Relaxed surfaces of Zr2VAl3 (P63/mmc)

Miller indices refer to the conventional cell with roughly a = 5.3 Å, c = 8.6 Å. A slab's termination, or an adsorbate's site, needn't be the most stable one. Unless it was free, the lattice is the bulk crystal's, which may come from another functional.

A (10-10) slab (18 Al, 6 V and 12 Zr atoms, net moment 12.7 μB), relaxed in r2SCAN:
36
Lattice="5.3411 0 0 0 8.7026 0 0 0 27.3728" pbc="T T F"
Al 2.671 6.527 7.401
Zr 0 4.902 7.704
Zr 0 8.152 7.704
Al 1.283 2.176 8.266
Al 4.058 2.176 8.266
V 2.671 0.007 8.997
V 2.671 4.344 8.997
Al 1.337 6.527 9.836
Al 4.004 6.527 9.836
Zr 0 0.481 10.611
Al 2.671 2.176 10.591
Zr 0 3.87 10.611
Al 0 6.527 12.129
Zr 2.671 4.841 12.157
Zr 2.671 8.213 12.157
Al 1.353 2.176 12.899
Al 3.988 2.176 12.899
V 0 0 13.686
V 0 4.351 13.686
Al 1.353 6.527 14.474
Al 3.988 6.527 14.474
Zr 2.671 0.49 15.216
Al 0 2.176 15.244
Zr 2.671 3.862 15.216
Zr 0 4.832 16.762
Al 2.671 6.527 16.782
Zr 0 8.222 16.762
Al 1.337 2.176 17.537
Al 4.004 2.176 17.537
V 2.671 4.359 18.376
V 2.671 8.695 18.376
Al 1.283 6.527 19.107
Al 4.058 6.527 19.107
Zr 0 0.551 19.669
Zr 0 3.8 19.669
Al 2.671 2.176 19.972

A (20-21) slab (30 Al, 10 V and 20 Zr atoms, net moment 19.1 μB), relaxed in r2SCAN with the first 20 atoms held:
60
Lattice="5.3411 0 0 2.6706 18.0093 0 0 0 25.6773" pbc="T T F"
V 5.341 16.821 10.853
Al 2.671 5.521 11.021
Al 3.989 14.518 11.048
Al 6.693 14.518 11.048
Zr 2.671 11.745 11.099
Zr 5.341 7.144 11.472
V 2.671 3.017 11.97
Zr 2.671 16.9 12.469
Zr 5.341 12.298 12.842
Al 2.671 0.514 12.92
Al 4.022 9.526 12.892
Al 6.66 9.526 12.892
V 2.671 7.223 13.088
Zr 5.341 2.147 13.334
Al 1.319 4.919 13.283
Al 4.022 4.919 13.283
Al 2.671 13.931 13.256
Zr 5.341 15.555 13.707
V 2.671 11.428 14.206
Zr 5.341 7.301 14.704
V 5.341 4.054 7.662
Zr 2.671 0.092 8.254
Al 5.341 1.51 8.3
Al 3.961 10.736 8.484
Al 6.722 10.736 8.484
Zr 2.671 13.504 8.547
Al 5.341 15.182 8.646
V 5.341 8.369 8.697
Al 1.318 6.049 8.829
Al 4.024 6.049 8.829
Zr 2.671 3.268 8.979
Zr 2.671 16.728 9.384
V 5.341 12.667 9.678
Zr 2.671 8.469 10.137
Zr 5.341 3.869 10.594
Al 1.312 1.109 10.663
Al 4.029 1.109 10.663
Al 5.341 10.125 10.681
Zr 2.671 2.665 15.072
Al 4.008 17.921 15.145
Al 6.674 17.921 15.145
Al 2.671 8.935 15.163
V 2.671 15.61 15.359
Al 5.341 4.319 15.494
Al 4.039 13.323 15.507
Al 6.643 13.323 15.507
Zr 5.341 10.587 15.556
Zr 2.671 5.969 16.044
V 5.341 1.77 16.509
Zr 5.341 15.709 16.809
Zr 2.671 11.209 17.151
Al 1.312 8.45 17.354
Al 4.029 8.45 17.354
V 5.341 6.099 17.466
Zr 2.671 0.926 17.638
Al 2.671 17.256 17.558
Al 1.379 3.703 17.687
Al 3.963 3.703 17.687
Al 5.341 12.773 17.838
Zr 2.671 14.307 17.927

A (10-11) slab (18 Al, 6 V and 12 Zr atoms, net moment 11 μB), relaxed in r2SCAN with the first 12 atoms held:
36
Lattice="5.3411 0 0 2.6706 9.8555 0 0 0 26.5726" pbc="T T F"
Zr 2.671 7.394 11.584
Al 2.671 4.325 11.678
V 2.671 1.671 12.035
Al 5.341 8.873 12.392
Zr 5.341 5.804 12.485
Zr 5.341 0.514 13.166
Al 1.319 3.226 13.745
Al 4.022 3.226 13.745
V 2.671 5.514 14.077
Al 4.022 7.801 14.409
Al 6.66 7.801 14.409
Zr 2.671 0.658 14.988
Al 5.341 6.634 7.572
Zr 5.341 9.542 7.749
V 5.341 3.8 7.993
Al 5.341 1.097 8.115
Zr 2.671 7.941 8.543
Zr 2.671 2.644 9.14
Al 4.019 5.411 9.694
Al 6.663 5.411 9.694
V 5.341 7.711 9.974
Al 1.307 0.142 10.317
Al 4.034 0.142 10.317
Zr 5.341 2.863 10.852
Zr 5.341 5.177 15.689
Al 5.341 2.138 15.775
V 2.671 9.329 16.151
Al 2.671 6.688 16.463
Zr 2.671 3.593 16.673
Zr 5.341 8.215 17.203
Al 1.385 1.018 17.823
Al 3.956 1.018 17.823
V 5.341 3.414 18.109
Al 4.022 5.737 18.509
Al 6.66 5.737 18.509
Zr 2.671 8.373 18.817

A (11-22) slab (30 Al, 10 V and 20 Zr atoms, net moment 19.2 μB), relaxed in r2SCAN:
60
Lattice="9.2511 0 0 0 10.2109 0 0 0 26.3803" pbc="T T F"
Al 1.584 5.639 7.662
Zr 6.173 6.98 8.546
Al 5.319 9.822 8.538
Zr 7.778 1.8 8.552
Al 8.541 4.825 8.566
Al 3.796 4.875 8.605
V 0.028 7.443 8.639
Al 0.958 10.089 8.584
V 4.481 2.116 8.742
Zr 1.524 2.79 9.023
Zr 3.067 7.819 8.977
Al 6.178 4.121 9.703
Al 7.692 9.289 9.781
Zr 3.065 0.493 10.733
Zr 1.561 5.601 10.723
V 9.249 0.952 10.849
V 4.667 6.032 10.843
Al 3.842 3.486 10.948
Al 8.477 3.499 10.881
Al 0.777 8.6 10.929
Al 5.405 8.602 10.893
Zr 6.158 1.348 11.119
Zr 7.706 6.447 11.12
Al 1.558 2.77 12.072
Al 3.071 7.85 12.053
Zr 6.171 4.204 12.901
Zr 7.709 9.312 12.933
Al 8.473 2.039 13.183
Al 3.844 2.098 13.203
V 0 4.623 13.19
Al 5.407 7.149 13.177
Al 0.778 7.207 13.197
V 4.626 9.729 13.19
Zr 1.542 10.145 13.448
Zr 3.08 5.042 13.48
Al 6.18 1.396 14.327
Al 7.693 6.477 14.308
Zr 1.545 2.8 15.261
Zr 3.093 7.899 15.261
Al 5.409 5.761 15.432
Al 3.846 0.644 15.487
Al 8.474 0.647 15.451
V 4.584 3.214 15.537
Al 0.774 5.747 15.499
V 0.002 8.295 15.532
Zr 6.186 8.753 15.647
Zr 7.69 3.645 15.658
Al 1.559 10.169 16.6
Al 3.073 5.125 16.678
Zr 6.184 1.428 17.403
Zr 7.728 6.457 17.357
V 4.77 7.131 17.638
V 9.223 1.803 17.741
Zr 3.078 2.267 17.834
Al 0.71 4.421 17.814
Al 5.455 4.371 17.775
Zr 1.473 7.447 17.828
Al 8.293 9.368 17.796
Al 3.932 9.635 17.842
Al 7.667 3.608 18.718

A (20-21) slab (60 Al, 20 V and 40 Zr atoms, net moment 37.4 μB), relaxed in r2SCAN:
120
Lattice="10.6822 0 0 2.6706 18.0093 0 0 0 26.1759" pbc="T T F"
V 10.682 4.052 7.676
Zr 2.695 0.128 8.257
Zr 7.988 0.127 8.257
Al 10.682 1.523 8.317
Al 5.341 1.662 8.341
Al 3.963 10.743 8.479
Al 6.72 10.741 8.478
Al 9.3 10.748 8.469
Al 12.064 10.749 8.47
Zr 2.671 13.53 8.527
Zr 8.011 13.517 8.529
Al 5.341 15.203 8.618
Al 10.683 15.203 8.618
V 5.341 8.35 8.702
V 10.682 8.37 8.683
Al 1.343 6.048 8.805
Al 9.339 6.048 8.807
Al 4.052 6.005 8.852
Al 6.63 6.005 8.853
Zr 2.639 3.262 9.014
Zr 8.043 3.262 9.014
Zr 2.67 16.744 9.366
Zr 8.013 16.748 9.379
V 5.342 12.68 9.656
V 10.683 12.679 9.655
Zr 2.678 8.482 10.127
Zr 8.004 8.481 10.129
Zr 5.341 3.862 10.626
Zr 10.682 3.877 10.608
Al 1.31 1.112 10.68
Al 4.04 1.125 10.677
Al 6.643 1.124 10.678
Al 9.372 1.112 10.68
Al 5.341 10.133 10.669
Al 10.682 10.136 10.663
V 5.354 16.842 10.825
V 10.669 16.841 10.828
Al 2.672 5.518 11.024
Al 8.01 5.517 11.025
Al 4.004 14.541 11.022
Al 6.68 14.534 11.022
Al 9.345 14.533 11.024
Al 12.019 14.54 11.024
Zr 2.669 11.788 11.085
Zr 8.013 11.786 11.087
Zr 10.682 7.16 11.426
Zr 5.341 7.172 11.458
V 2.665 3.016 11.976
V 8.017 3.015 11.977
Zr 2.671 16.899 12.478
Zr 8.012 16.895 12.484
Zr 5.341 12.302 12.815
Zr 10.683 12.3 12.816
Al 2.672 0.504 12.935
Al 8.01 0.502 12.937
Al 4.023 9.536 12.879
Al 6.659 9.536 12.88
Al 9.362 9.527 12.873
Al 12.002 9.527 12.872
V 2.677 7.223 13.088
V 8.005 7.223 13.088
Al 2.672 13.944 13.239
Al 8.01 13.941 13.24
Al 1.32 4.919 13.303
Al 4.023 4.909 13.296
Al 6.66 4.909 13.297
Al 9.362 4.918 13.304
Zr 5.341 2.143 13.361
Zr 10.681 2.145 13.36
Zr 5.341 15.56 13.692
Zr 10.682 15.555 13.698
V 2.665 11.43 14.199
V 8.017 11.429 14.2
Zr 5.341 7.273 14.718
Zr 10.682 7.285 14.75
Zr 2.669 2.659 15.089
Zr 8.013 2.657 15.091
Al 2.672 8.928 15.151
Al 8.01 8.927 15.152
Al 4.008 17.922 15.152
Al 6.673 17.92 15.154
Al 9.349 17.914 15.153
Al 12.016 17.914 15.152
V 2.683 15.613 15.348
V 7.999 15.612 15.35
Al 5.341 4.313 15.506
Al 10.682 4.309 15.513
Zr 5.341 10.584 15.55
Al 4.039 13.321 15.498
Al 6.643 13.32 15.499
Al 9.372 13.333 15.496
Al 11.993 13.334 15.496
Zr 10.682 10.568 15.567
Zr 2.679 5.964 16.047
Zr 8.004 5.963 16.049
V 5.341 1.765 16.52
V 10.682 1.766 16.521
Zr 5.34 15.706 16.797
Zr 10.683 15.711 16.81
Zr 2.639 11.183 17.162
Zr 8.043 11.183 17.162
Al 4.052 8.44 17.323
Al 6.63 8.44 17.324
Al 1.343 8.398 17.369
Al 9.339 8.397 17.371
V 5.341 6.095 17.474
V 10.683 6.075 17.493
Zr 2.671 0.928 17.647
Zr 8.012 0.915 17.649
Al 2.67 17.252 17.558
Al 8.012 17.252 17.558
Al 1.382 3.698 17.707
Al 3.962 3.704 17.698
Al 6.719 3.702 17.697
Al 9.3 3.696 17.706
Al 5.341 12.784 17.835
Al 10.683 12.922 17.859
Zr 2.695 14.318 17.919
Zr 7.988 14.317 17.919
V 10.683 10.393 18.5
